Relaxed structures from a DFT study of one Zr atom on free-standing monolayer 1T-SnS2 with one S vacancy in the upper face

They can include metastable forms and reference structures, such as a clean host or a free molecule. Learned potentials proposed many of the starting structures, and made any amorphous part.

A slab (S31Sn16Zr, net moment 2 μB), relaxed in r2SCAN+rVV10:
48
Lattice="14.6204 0 0 -7.3102 12.6617 0 0 0 17" pbc="T T F"
S -5.446 11.812 6.504
S 5.296 11.504 6.638
S 3.773 2.096 6.775
S -0.042 2.248 6.841
S 7.546 2.191 6.778
S 1.85 5.32 6.859
S 5.571 5.291 6.857
S 7.417 8.325 6.905
S -0.023 8.441 6.949
S 3.702 8.418 6.911
S -1.778 11.587 6.929
S 1.803 11.639 6.919
S -1.832 5.343 7.022
S 9.267 5.293 7.015
S 11.141 2.046 7.133
S -3.651 8.572 7.229
Sn 7.354 10.699 7.664
Sn 5.75 1.117 8.043
Sn 1.8 1.174 7.962
Sn 3.709 4.282 8.276
Sn 3.649 10.58 8.308
Sn 9.227 1.041 8.445
Sn 7.391 4.234 8.36
Sn 0.04 4.256 8.395
Sn 1.857 7.395 8.365
Sn 5.524 7.383 8.353
Sn 0.025 10.538 8.409
Sn 11.068 4.189 8.534
Sn 9.209 7.337 8.544
Sn -1.777 7.413 8.537
Sn 12.901 0.938 8.699
Sn -3.594 10.678 8.788
S 5.5 3.064 9.684
S 1.964 3.18 9.682
S 7.235 0.065 9.799
S 3.747 6.323 9.812
S 1.893 9.501 9.815
S 9.139 3.149 9.897
S 0.101 6.309 9.89
S 7.285 6.279 9.873
S 5.37 9.49 9.943
S -1.712 3.253 9.998
S -3.599 6.285 10.005
S -1.584 9.441 10.036
S 3.487 12.529 9.982
S 1.532 0.028 10.147
S 9.081 9.227 10.37
Zr 7.376 10.83 10.496

A slab (S31Sn16Zr, net moment 2 μB), relaxed in r2SCAN+rVV10:
48
Lattice="14.6204 0 0 -7.3102 12.6617 0 0 0 17" pbc="T T F"
S 5.5 11.618 6.347
S 0.055 2.151 6.939
S 3.861 2.23 6.946
S -5.42 11.636 6.939
S 10.885 2.094 7.23
S -1.852 5.284 7.16
S 1.834 5.311 7.178
S 3.738 8.337 7.185
S -3.661 8.418 7.16
S -0.01 8.437 7.161
S 7.255 8.382 7.23
S -1.795 11.597 7.178
S 1.778 11.732 7.186
S 7.401 2.127 7.261
S 5.541 5.349 7.26
S 9.164 5.292 7.276
Sn 2.035 1.176 8.145
Sn 3.807 10.64 8.081
Sn 12.858 0.91 8.155
Sn 7.215 10.683 8.154
Sn 5.536 1.055 8.602
Sn -0.027 4.243 8.606
Sn 3.68 4.269 8.602
Sn -1.821 7.392 8.634
Sn -3.65 10.519 8.606
Sn 7.339 4.239 8.721
Sn 11.011 4.219 8.731
Sn 1.808 7.432 8.692
Sn 9.159 7.428 8.731
Sn 0.029 10.513 8.692
Sn 9.144 1.06 8.849
Sn 5.489 7.392 8.848
S 3.497 0.069 9.907
S 1.807 2.997 9.907
S -1.749 3.131 10.022
S 1.854 9.513 10.033
S -5.473 9.583 10.023
S 5.436 3.14 10.088
S -0.002 6.313 10.101
S -3.618 6.353 10.149
S -1.845 9.506 10.101
S 9.146 3.207 10.216
S 3.596 6.253 10.16
S 7.349 6.32 10.216
S -0.099 12.652 10.16
Zr 5.372 11.544 10.327
S 10.647 0.058 10.653
S 5.373 9.193 10.653

A slab (S31Sn16Zr, net moment 2 μB), relaxed in r2SCAN+rVV10:
48
Lattice="14.6204 0 0 -7.3102 12.6617 0 0 0 17" pbc="T T F"
S -0.136 2.347 6.708
S -5.351 11.377 6.708
S 3.77 2.183 7.005
S -1.904 5.313 7.113
S -3.666 8.362 7.113
S 7.344 2.107 7.222
S 1.821 5.264 7.196
S 5.492 5.314 7.223
S 9.09 5.252 7.201
S 0.002 8.447 7.189
S 5.374 11.547 7.201
S -1.846 11.613 7.194
S 11.026 2.048 7.328
S 3.643 8.428 7.282
S 7.283 8.53 7.329
S 1.806 11.609 7.281
Sn 1.683 0.977 7.581
Sn -0.104 4.212 8.491
Sn -3.719 10.473 8.49
Sn 5.496 1.056 8.596
Sn 3.658 4.239 8.599
Sn -1.845 7.381 8.618
Sn 7.301 4.219 8.68
Sn 10.944 4.213 8.667
Sn 1.804 7.395 8.702
Sn 9.117 7.378 8.666
Sn -0.008 10.534 8.7
Sn 3.658 10.558 8.746
Sn 9.155 1.037 8.76
Sn 12.905 0.984 8.764
Sn 5.471 7.416 8.761
Sn 7.301 10.691 8.764
S 1.66 3.017 10.127
S 5.38 3.111 10.09
S -1.805 3.361 10.135
S -0.024 6.287 10.062
S 10.93 6.315 10.092
S -5.306 9.425 10.135
S -1.882 9.505 10.061
S -3.872 12.599 10.124
S 7.216 0.019 10.158
S 9.096 3.17 10.17
S 3.62 6.248 10.16
S 7.29 6.299 10.17
S 1.806 9.489 10.183
S 5.439 9.483 10.241
S 3.617 12.637 10.241
Zr 1.147 0.668 10.292

A slab (S31Sn16Zr, net moment 2 μB), relaxed in r2SCAN+rVV10:
48
Lattice="14.6204 0 0 -7.3102 12.6617 0 0 0 17" pbc="T T F"
Zr 12.786 1.057 6.548
S 0.123 2.38 6.921
S 5.312 11.36 6.924
S 10.772 2.221 7.18
S 7.283 2.085 7.446
S -1.836 5.319 7.412
S 1.831 5.332 7.359
S 5.509 5.259 7.394
S 9.145 5.31 7.447
S 3.606 8.407 7.359
S -0.04 8.462 7.42
S -5.421 11.566 7.45
S 1.784 11.589 7.411
S 3.62 2.082 7.487
S -3.679 8.461 7.496
S 7.316 8.484 7.489
S -1.859 11.615 7.494
Sn 0.026 4.285 8.811
Sn 3.61 10.494 8.811
Sn 9.131 1.005 8.874
Sn 3.655 4.234 8.861
Sn 7.318 4.215 8.877
Sn 11.004 4.249 8.876
Sn -1.844 7.426 8.926
Sn 1.807 7.396 8.856
Sn 5.47 7.377 8.861
Sn -0.045 10.543 8.925
Sn 1.794 1.056 8.965
Sn 5.465 1.057 8.956
Sn 9.126 7.398 8.958
Sn -3.691 10.57 8.977
Sn 7.291 10.578 8.966
Sn 13.254 0.785 9.343
S -1.723 3.141 10.295
S 9.219 3.116 10.293
S 1.791 3.362 10.348
S -0.01 6.346 10.328
S 3.671 6.32 10.304
S 5.294 9.428 10.348
S 1.808 9.494 10.327
S 3.725 12.58 10.295
S 7.346 0.012 10.389
S 5.504 3.186 10.362
S 7.302 6.299 10.363
S 10.971 6.292 10.391
S -1.86 9.513 10.419
S 3.663 0.007 10.45
S 9.134 9.484 10.451

A slab (S31Sn16Zr, net moment 2 μB), relaxed in r2SCAN+rVV10:
48
Lattice="14.6204 0 0 -7.3102 12.6617 0 0 0 17" pbc="T T F"
Zr 7.236 12.655 6.106
S -0.033 2.09 7.137
S -5.541 11.618 7.084
S 5.452 11.603 7.21
S 3.682 2.124 7.835
S 7.312 2.103 7.866
S 10.96 2.121 7.88
S -1.775 5.271 7.895
S 1.765 5.271 7.878
S 5.477 5.282 7.861
S 9.148 5.282 7.875
S -0.007 8.442 7.883
S 7.318 8.425 7.862
S -3.633 8.5 7.902
S 3.632 8.484 7.865
S -1.869 11.554 7.892
S 1.85 11.57 7.871
Sn 1.731 0.998 9.175
Sn 7.319 10.657 9.238
Sn 12.883 1.011 9.278
Sn 5.462 1.056 9.318
Sn 9.15 1.061 9.328
Sn 3.645 4.205 9.311
Sn 7.307 4.221 9.333
Sn 10.967 4.209 9.34
Sn -1.832 7.383 9.345
Sn 1.835 7.387 9.327
Sn 5.493 7.399 9.316
Sn 9.127 7.399 9.336
Sn 0.005 10.56 9.335
Sn -0.002 4.38 9.512
Sn -3.51 10.468 9.54
Sn 3.535 10.485 9.462
S 7.306 0.016 10.77
S 1.792 3.219 10.765
S 5.473 3.164 10.788
S 9.13 3.167 10.803
S -1.799 3.252 10.808
S 3.666 6.323 10.761
S 7.303 6.332 10.797
S 10.953 6.327 10.784
S -5.404 9.483 10.806
S 5.406 9.495 10.769
S -3.624 12.607 10.779
S 3.602 12.594 10.786
S 0.008 6.425 10.88
S -1.733 9.449 10.894
S 1.769 9.461 10.856

A slab (S31Sn16Zr, net moment 2 μB), relaxed in r2SCAN+rVV10:
48
Lattice="14.6204 0 0 -7.3102 12.6617 0 0 0 17" pbc="T T F"
Zr -0.02 0.088 6.108
S -5.515 11.66 7.084
S 5.493 11.655 7.119
S -0.008 2.152 7.23
S 7.315 8.409 7.824
S 3.671 2.108 7.867
S 7.313 2.098 7.873
S 10.96 2.108 7.88
S -1.783 5.275 7.866
S 1.784 5.275 7.861
S 5.477 5.278 7.855
S 9.149 5.278 7.86
S 0.001 8.449 7.881
S -3.625 8.505 7.886
S 3.63 8.501 7.876
S -1.863 11.56 7.901
S 1.863 11.564 7.896
Sn 7.315 10.667 9.158
Sn 1.747 0.996 9.255
Sn 12.877 1 9.283
Sn 5.471 1.06 9.336
Sn 9.152 1.061 9.338
Sn 3.653 4.208 9.314
Sn 7.312 4.226 9.328
Sn 10.97 4.21 9.323
Sn -1.828 7.377 9.33
Sn 1.834 7.378 9.324
Sn 5.495 7.405 9.302
Sn 9.131 7.406 9.309
Sn 0.003 10.557 9.345
Sn 0.002 4.354 9.454
Sn -3.506 10.469 9.538
Sn 3.517 10.473 9.516
S 7.312 0.014 10.784
S -1.792 3.249 10.783
S 1.794 3.239 10.771
S 5.484 3.175 10.795
S 9.136 3.176 10.799
S 3.673 6.328 10.757
S 7.311 6.345 10.78
S 10.951 6.33 10.765
S -5.42 9.499 10.769
S 5.425 9.502 10.758
S -3.596 12.599 10.81
S 3.596 12.596 10.811
S 0.005 6.397 10.85
S -1.737 9.439 10.892
S 1.752 9.441 10.881

A slab (S31Sn16Zr, net moment 2 μB), relaxed in r2SCAN+rVV10:
48
Lattice="14.6204 0 0 -7.3102 12.6617 0 0 0 17" pbc="T T F"
Sn 7.131 10.389 6.095
S 7.563 2.222 7.606
S -5.701 11.558 7.614
S -1.591 11.612 7.569
S 3.7 1.976 7.672
S -0.001 2.236 7.717
S 1.891 5.281 7.731
S 5.552 5.305 7.73
S 0.042 8.405 7.733
S 5.496 11.455 7.709
S -1.808 5.308 7.835
S 9.265 5.338 7.843
S 3.715 8.413 7.761
S 1.894 11.616 7.763
S -3.58 8.533 7.924
S 7.384 8.534 7.915
S 11.159 2.057 7.987
Sn 5.767 1.071 8.821
Sn 1.762 1.201 8.975
Sn 0.046 4.258 9.245
Sn 3.725 4.268 9.18
Sn 7.393 4.261 9.198
Sn 1.865 7.379 9.206
Sn 0.032 10.532 9.164
Sn 9.228 1.048 9.271
Sn -1.757 7.418 9.297
Sn 5.501 7.421 9.256
Sn 3.633 10.529 9.256
Sn 11.058 4.218 9.359
Sn 9.288 7.399 9.369
Sn -3.596 10.669 9.476
Zr 7.339 10.838 9.536
Sn 12.874 1.021 9.664
S 5.513 3.037 10.504
S 7.226 0.047 10.591
S 1.955 3.183 10.611
S 9.143 3.17 10.725
S 0.092 6.32 10.71
S 3.734 6.325 10.694
S 7.317 6.333 10.679
S 1.837 9.472 10.672
S 5.476 9.571 10.73
S -3.565 6.321 10.817
S 9.05 9.41 10.794
S -1.608 9.455 10.775
S 3.453 12.55 10.847
S -1.72 3.31 10.874
S -5.988 12.494 10.905

A slab (S31Sn16Zr), relaxed in r2SCAN+rVV10:
48
Lattice="14.6204 0 0 -7.3102 12.6617 0 0 0 17" pbc="T T F"
Sn 7.78 10.077 5.904
S 5.887 11.329 7.04
S -5.307 11.431 7.518
S -0.032 2.283 7.841
S -3.597 8.403 7.911
S 7.321 8.466 7.92
S -1.751 11.596 7.926
S 10.941 2.037 8.034
S 7.296 2.114 8.008
S -1.867 5.282 7.988
S 1.841 5.314 8.012
S 5.427 5.302 7.997
S 9.128 5.272 7.982
S 0.025 8.441 8.027
S 3.538 2.049 8.055
S 3.597 8.554 8.114
S 1.892 11.56 8.101
Zr 7.261 11.045 9.011
Sn -3.623 10.539 9.323
Sn 12.858 1.012 9.377
Sn 5.444 1.052 9.438
Sn -0.028 4.187 9.403
Sn 7.279 4.253 9.428
Sn 5.406 7.442 9.448
Sn 9.163 7.452 9.387
Sn 1.68 1.028 9.547
Sn 9.113 1.065 9.541
Sn 3.615 4.198 9.478
Sn 10.951 4.201 9.459
Sn 1.786 7.349 9.518
Sn -1.835 7.358 9.454
Sn -0.05 10.547 9.486
Sn 3.436 10.54 9.811
S 9.012 9.705 10.61
S 5.623 9.799 10.675
S 7.276 6.475 10.834
S 7.255 0.013 10.925
S 12.785 3.09 10.89
S 5.47 3.196 10.908
S 9.09 3.233 10.933
S -0.048 6.26 10.927
S 10.906 6.354 10.902
S -1.887 9.472 10.888
S -3.568 12.55 10.867
S 1.785 3.188 10.954
S 3.661 6.363 10.959
S 10.806 0.001 11.08
S 1.675 9.41 11.096

A slab (S31Sn16Zr, net moment 2 μB), relaxed in r2SCAN+rVV10:
48
Lattice="14.6204 0 0 -7.3102 12.6617 0 0 0 17" pbc="T T F"
S 0.003 2.425 6.779
S -5.212 11.45 6.784
S 5.214 11.448 6.776
Zr 0 0.001 7.139
S -1.878 5.302 7.218
S 1.875 5.303 7.218
S -3.659 8.387 7.221
S -0.003 8.441 7.203
S 3.653 8.385 7.217
S -1.784 11.637 7.221
S 1.779 11.637 7.216
S 3.647 2.108 7.336
S 7.306 2.142 7.275
S 10.965 2.109 7.333
S 5.505 5.261 7.274
S 9.109 5.262 7.274
S 7.309 8.447 7.332
Sn 0 4.232 8.572
Sn -3.648 10.546 8.578
Sn 3.646 10.548 8.569
Sn 5.508 1.06 8.733
Sn 9.104 1.06 8.732
Sn 3.672 4.247 8.733
Sn 10.946 4.246 8.73
Sn -1.823 7.391 8.681
Sn 1.818 7.391 8.681
Sn 5.467 7.36 8.729
Sn 9.146 7.358 8.731
Sn -0.001 10.544 8.678
Sn 7.308 4.221 8.784
Sn 1.931 1.118 8.926
Sn 12.686 1.118 8.917
Sn 7.31 10.43 8.921
S -0.003 6.309 10.115
S -1.847 9.508 10.117
S 1.845 9.509 10.113
S 7.308 0.004 10.191
S 5.474 3.163 10.224
S 9.143 3.164 10.223
S -1.784 3.261 10.193
S 1.78 3.267 10.198
S 3.655 6.332 10.193
S 7.306 6.34 10.222
S 10.96 6.33 10.192
S -5.38 9.487 10.198
S 5.373 9.487 10.193
S -3.596 12.575 10.2
S 3.592 12.574 10.193

A slab (S31Sn16Zr, net moment 2 μB), relaxed in r2SCAN+rVV10:
48
Lattice="14.6204 0 0 -7.3102 12.6617 0 0 0 17" pbc="T T F"
S 0.035 2.257 6.512
S 10.716 2.255 6.508
S 5.377 11.507 6.515
S 7.143 2.157 6.773
S -1.825 5.266 6.823
S 1.826 5.329 6.805
S 5.438 5.304 6.828
S 9.015 5.402 6.771
S 3.612 8.421 6.807
S -0.015 8.454 6.849
S -5.371 11.545 6.814
S 1.841 11.614 6.827
S 3.59 2.095 6.906
S -3.672 8.448 6.902
S 7.293 8.508 6.908
S -1.839 11.622 6.902
Zr 12.701 1.112 7.386
Sn 9.001 1.122 8.101
Sn 10.84 4.309 8.097
Sn 0.045 4.218 8.224
Sn 3.683 10.517 8.228
Sn 1.746 1.015 8.324
Sn 3.618 4.233 8.317
Sn 7.237 4.265 8.262
Sn -1.845 7.406 8.337
Sn 1.802 7.403 8.304
Sn 5.456 7.416 8.319
Sn -0.024 10.56 8.338
Sn 7.307 10.644 8.327
Sn 5.414 1.06 8.363
Sn 9.102 7.446 8.365
Sn -3.672 10.563 8.382
S 11.328 0.079 9.46
S 12.91 2.819 9.459
S 9.174 3.147 9.623
S -0.035 6.304 9.744
S 1.835 9.543 9.746
S 7.378 0.079 9.752
S 5.485 3.194 9.781
S 1.764 3.325 9.818
S 10.934 6.235 9.751
S 3.642 6.341 9.761
S 7.289 6.317 9.783
S -1.841 9.506 9.823
S 5.315 9.475 9.82
S -5.451 9.478 9.867
S -3.625 12.648 9.864
Sn 13.73 0.521 10.492

A slab (S31Sn16Zr, net moment 2 μB), relaxed in r2SCAN+rVV10:
48
Lattice="14.6204 0 0 -7.3102 12.6617 0 0 0 17" pbc="T T F"
S -5.217 11.581 6.708
S 5.213 11.581 6.709
S 7.307 8.28 7.005
S -1.763 11.632 7.114
S 1.759 11.632 7.115
S 7.307 2.138 7.204
S -0.003 2.208 7.204
S 5.456 5.223 7.223
S 9.159 5.223 7.222
S -3.668 8.429 7.194
S -0.002 8.412 7.188
S 3.664 8.429 7.196
S 3.566 2.064 7.33
S 11.049 2.064 7.33
S -1.839 5.268 7.282
S 1.835 5.268 7.283
Sn 7.308 10.69 7.582
Sn -3.617 10.621 8.489
Sn 3.614 10.622 8.493
Sn 5.471 7.35 8.598
Sn 9.146 7.35 8.597
Sn -0.002 10.543 8.618
Sn 5.48 1.052 8.671
Sn 9.135 1.053 8.67
Sn -0.003 4.191 8.749
Sn 7.307 4.205 8.68
Sn -1.815 7.376 8.699
Sn 1.811 7.377 8.701
Sn 1.702 0.97 8.763
Sn 12.912 0.97 8.765
Sn 3.624 4.191 8.762
Sn 10.99 4.191 8.761
S 7.307 0.012 10.096
S 7.308 6.422 10.091
S -1.86 9.513 10.06
S 1.857 9.514 10.062
S -5.535 9.688 10.125
S 5.532 9.694 10.127
S -3.508 12.517 10.137
S 3.5 12.52 10.139
S -1.824 3.186 10.242
S 1.819 3.185 10.243
S 5.501 3.175 10.172
S 9.114 3.176 10.171
S -0.003 6.329 10.183
S 3.713 6.379 10.159
S 10.904 6.378 10.158
Zr 7.312 11.312 10.292

A slab (S31Sn16Zr, net moment 2 μB), relaxed in r2SCAN+rVV10:
48
Lattice="14.6204 0 0 -7.3102 12.6617 0 0 0 17" pbc="T T F"
S 12.637 1.441 5.13
Zr 12.878 1.058 7.292
S 5.174 11.301 7.898
S 0.19 2.287 8.325
S 7.456 8.148 8.386
S 3.66 8.326 8.493
S 5.56 5.147 8.613
S 1.911 5.231 8.615
S 1.743 11.592 8.631
S 9.265 5.192 8.717
S -1.799 5.261 8.692
S 0.025 8.417 8.695
S 3.764 1.981 8.764
S 7.379 2.022 8.767
S 11.128 2.021 8.834
S -3.529 8.51 8.813
S -1.902 11.502 8.897
Sn 7.406 10.57 9.309
Sn 3.702 10.501 9.847
Sn 5.572 7.355 9.921
Sn 0.08 4.183 10.045
Sn 3.731 4.164 10.109
Sn 1.917 7.322 10.066
Sn 9.211 7.407 10.116
Sn 1.845 0.939 10.205
Sn 9.141 0.961 10.233
Sn 7.385 4.188 10.151
Sn 11.043 4.257 10.249
Sn -1.728 7.319 10.192
Sn 0.094 10.477 10.21
Sn 5.522 1 10.306
Sn 12.975 0.937 10.576
Sn -3.401 10.414 10.641
S 5.722 9.662 11.104
S 3.803 6.333 11.496
S 7.351 6.364 11.521
S 2.025 9.432 11.504
S -5.492 9.542 11.519
S 9.23 3.111 11.634
S 1.858 3.159 11.556
S 0.124 6.243 11.571
S 3.603 12.454 11.586
S -1.721 3.242 11.671
S 5.56 3.178 11.653
S -3.612 6.343 11.664
S 0.071 12.593 11.711
S -1.564 9.327 11.842
S -3.479 12.582 11.87

A slab (S31Sn16Zr, net moment 2 μB), relaxed in r2SCAN+rVV10:
48
Lattice="14.6204 0 0 -7.3102 12.6617 0 0 0 17" pbc="T T F"
S -5.466 11.928 5.951
S 3.843 2.236 7.386
S -0.178 2.354 7.451
S 7.386 7.997 7.492
Sn 8.558 10.252 7.621
Sn 1.774 0.991 7.669
S 7.544 2.161 7.67
S 5.501 5.273 7.748
S 1.829 5.402 7.694
S 3.647 8.476 7.791
S 9.3 5.247 7.856
S -1.834 5.38 7.914
S -0.112 8.473 7.893
S 5.664 11.286 7.916
S 1.804 11.624 7.879
S 11.151 1.985 8.045
S -1.986 11.586 8.025
S -3.88 8.923 8.125
Sn 5.688 1.139 8.907
Sn 3.61 4.257 9.148
Sn 0.118 4.201 9.205
Sn 7.352 4.231 9.197
Sn 5.476 7.425 9.216
Sn 1.865 7.407 9.274
Sn 9.115 7.363 9.331
Sn 3.651 10.553 9.345
Sn 9.208 1.027 9.385
Sn 11.034 4.201 9.377
Sn -0.024 10.563 9.365
Sn -1.652 7.316 9.556
Sn 12.885 1.055 9.683
Zr 7.104 11.049 9.905
S -5.57 12.656 9.876
Sn -3.647 10.604 10.238
S 5.417 3.013 10.523
S 1.906 3.177 10.517
S 7.208 0.081 10.711
S 3.736 6.318 10.674
S 7.272 6.268 10.696
S 9.114 3.18 10.77
S 0.161 6.226 10.806
S -3.66 6.401 10.809
S 1.824 9.49 10.761
S -1.73 3.333 10.853
S 8.69 9.348 10.914
S 5.37 9.423 10.862
S 3.511 12.587 10.939
S -1.494 9.297 11.05

A slab (S31Sn16Zr, net moment 2 μB), relaxed in r2SCAN+rVV10:
48
Lattice="14.6204 0 0 -7.3102 12.6617 0 0 0 17" pbc="T T F"
Sn 7.256 10.479 6.12
S 7.608 2.247 7.411
S 3.777 2.159 7.526
S -1.695 11.639 7.528
S 1.857 5.259 7.648
S 5.548 5.294 7.602
S 0.031 8.423 7.646
S 3.659 8.406 7.604
S 1.906 11.6 7.599
S 11.171 2.134 7.702
S 9.292 5.387 7.702
S -1.732 5.295 7.755
S 7.349 8.461 7.787
S -5.696 11.451 7.754
S 5.551 11.574 7.784
S 0.14 2.048 7.875
S -3.609 8.54 7.874
Sn 5.77 1.187 8.628
Sn 9.273 1.069 9.042
Sn 7.421 4.275 9.042
Sn 3.725 4.199 9.053
Sn 1.861 7.37 9.1
Sn 5.46 7.352 9.111
Sn 3.645 10.494 9.107
Sn 0.046 10.57 9.052
Sn 0.107 4.223 9.228
Sn 11.076 4.247 9.185
Sn -1.741 7.425 9.225
Sn 12.906 1.117 9.301
Sn 9.278 7.396 9.302
Sn 2.026 1.031 9.395
Sn -3.551 10.68 9.4
Zr 7.376 10.556 9.601
S 7.292 0.092 10.399
S 5.581 3.045 10.4
S 9.195 3.162 10.534
S 11.008 0 10.566
S 0.091 6.349 10.638
S 3.705 6.285 10.555
S 7.362 6.31 10.569
S 5.391 9.408 10.629
S 1.845 9.508 10.553
S -1.76 3.211 10.716
S 1.994 3.338 10.695
S -3.548 6.312 10.714
S -1.562 9.499 10.694
S 9.098 9.364 10.88
S 7.211 12.64 10.88

A slab (S31Sn16Zr, net moment 2 μB), relaxed in r2SCAN+rVV10:
48
Lattice="14.6204 0 0 -7.3102 12.6617 0 0 0 17" pbc="T T F"
Sn 7.779 10.1 5.903
S 5.887 11.351 7.041
S -5.305 11.451 7.516
S -0.028 2.305 7.842
S -3.594 8.424 7.914
S 7.325 8.489 7.921
S -1.748 11.618 7.929
S 7.299 2.136 8.011
S 10.945 2.058 8.036
S -1.865 5.304 7.991
S 1.844 5.335 8.012
S 5.431 5.323 7.999
S 9.131 5.293 7.985
S 0.027 8.463 8.029
S 3.542 2.072 8.056
S 3.599 8.575 8.113
S 1.893 11.582 8.103
Zr 7.264 11.069 9.011
Sn -3.621 10.56 9.325
Sn 12.862 1.033 9.38
Sn 5.447 1.073 9.441
Sn -0.024 4.208 9.404
Sn 7.282 4.275 9.431
Sn 5.41 7.465 9.446
Sn 9.166 7.473 9.389
Sn 1.683 1.051 9.547
Sn 9.116 1.087 9.544
Sn 3.618 4.221 9.479
Sn 10.954 4.222 9.461
Sn -1.831 7.38 9.457
Sn 1.789 7.371 9.519
Sn -0.047 10.568 9.489
Sn 3.439 10.561 9.811
S -5.607 9.727 10.611
S 5.627 9.821 10.675
S 7.278 6.496 10.835
S 7.258 0.034 10.928
S 12.788 3.111 10.891
S 5.473 3.217 10.911
S 9.094 3.254 10.936
S -0.044 6.281 10.929
S 10.909 6.376 10.904
S -1.885 9.494 10.89
S -3.567 12.573 10.868
S 1.789 3.209 10.954
S 3.665 6.386 10.958
S 10.812 0.023 11.08
S 1.679 9.432 11.097
